Relaxed crystal structures

FeTa2O6 (P42/mnm), relaxed in r2SCAN+U:
{"group": "P4_2/mnm", "cell": {"a": 4.77, "c": 9.204}, "sites": [["Fe", "2a", 0, 0, 0], ["Ta", "4e", 0, 0, 0.3307], ["O", "4f", 0.3116, 0.3116, 0], ["O", "8j", 0.2932, 0.2932, 0.32]]}

FeNb2O6 (P42/mnm), relaxed in r2SCAN+U:
{"group": "P4_2/mnm", "cell": {"a": 4.776, "c": 9.175}, "sites": [["Fe", "2a", 0, 0, 0], ["Nb", "4e", 0, 0, 0.3305], ["O", "4f", 0.311, 0.311, 0], ["O", "8j", 0.2934, 0.2934, 0.3209]]}

FeCr2O4 (I41/amd), relaxed in r2SCAN+U:
{"group": "I4_1/amd", "origin": 2, "cell": {"a": 5.967, "c": 8.32}, "sites": [["Fe", "4a", 0, 0.75, 0.125], ["Cr", "8d", 0, 0, 0.5], ["O", "16h", 0, 0.4723, 0.261]]}

FeCrO(PO4) (Pnma), relaxed in r2SCAN+U:
{"group": "Pnma", "cell": {"a": 7.302, "b": 6.388, "c": 7.481}, "sites": [["Fe", "4a", 0, 0, 0], ["Cr", "4c", 0.3491, 0.75, 0.2226], ["P", "4c", 0.3833, 0.25, 0.1216], ["O", "4c", 0.0962, 0.75, 0.143], ["O", "4c", 0.2169, 0.25, 0.9919], ["O", "4c", 0.562, 0.25, 0.0194], ["O", "8d", 0.3662, 0.0587, 0.2457]]}

FeCr(PO4)2 (C2/m), relaxed in r2SCAN+U:
{"group": "C2/m", "cell": {"a": 7.804, "b": 5.205, "c": 6.249, "beta": 89.19}, "sites": [["Cr", "2a", 0, 0, 0], ["Fe", "2c", 0, 0, 0.5], ["P", "4i", 0.3492, 0, 0.2429], ["O", "4i", 0.2446, 0, 0.0422], ["O", "4i", 0.2433, 0, 0.448], ["O", "8j", 0.4677, 0.2442, 0.2436]]}

MnFeTi2O6 (P1), relaxed in r2SCAN+U:
{"group": "P1", "cell": {"a": 5.11, "b": 5.114, "c": 5.552, "alpha": 91.15, "beta": 116.32, "gamma": 119.56}, "sites": [["Mn", "1a", 0, 0, 0], ["Fe", "1a", 0.4273, 0.7105, 0.1435], ["Ti", "1a", 0.0097, 0.5026, 0.5165], ["Ti", "1a", 0.425, 0.2095, 0.6349], ["O", "1a", 0.2141, 0.7911, 0.3441], ["O", "1a", 0.2371, 0.9198, 0.8094], ["O", "1a", 0.4954, 0.5729, 0.8197], ["O", "1a", 0.5533, 0.4064, 0.348], ["O", "1a", 0.8862, 0.3109, 0.808], ["O", "1a", 0.9439, 0.1365, 0.3464]]}

MgFeTa4O12 (Cmmm), relaxed in r2SCAN:
{"group": "Cmmm", "cell": {"a": 6.678, "b": 6.748, "c": 9.168}, "sites": [["Fe", "2a", 0, 0, 0], ["Mg", "2c", 0.5, 0, 0.5], ["Ta", "4k", 0, 0, 0.3314], ["Ta", "4l", 0, 0.5, 0.1691], ["O", "4g", 0.3085, 0, 0], ["O", "8o", 0.2976, 0, 0.3245], ["O", "4j", 0, 0.1879, 0.5], ["O", "8n", 0, 0.2066, 0.1784]]}

FeGaCrO4 (P4122), relaxed in r2SCAN+U:
{"group": "P4_122", "cell": {"a": 5.944, "c": 8.261}, "sites": [["Cr", "4a", 0, 0.2523, 0], ["Fe", "4b", 0.5, 0.2552, 0], ["Ga", "4c", 0.2439, 0.2439, 0.375], ["O", "8d", 0.9897, 0.2358, 0.2408], ["O", "8d", 0.5071, 0.2351, 0.2535]]}

FeCrO(PO4) (C2/c), relaxed in r2SCAN+U:
{"group": "C2/c", "cell": {"a": 7.579, "b": 7.594, "c": 7.142, "beta": 121.1}, "sites": [["Fe", "4b", 0, 0.5, 0], ["Cr", "4c", 0.25, 0.25, 0], ["P", "4e", 0, 0.1187, 0.25], ["O", "4e", 0, 0.6407, 0.25], ["O", "8f", 0.818, 0.0007, 0.0947], ["O", "8f", 0.075, 0.2415, 0.1346]]}

FeCrO(PO4) (Pnnm), relaxed in r2SCAN+U:
{"group": "Pnnm", "cell": {"a": 8.147, "b": 8.237, "c": 5.825}, "sites": [["Cr", "4e", 0, 0, 0.2359], ["Fe", "4g", 0.3608, 0.1463, 0.5], ["P", "4g", 0.2324, 0.258, 0], ["O", "4g", 0.4079, 0.379, 0.5], ["O", "4g", 0.4028, 0.3449, 0], ["O", "4g", 0.1056, 0.394, 0], ["O", "8h", 0.2095, 0.1496, 0.2159]]}
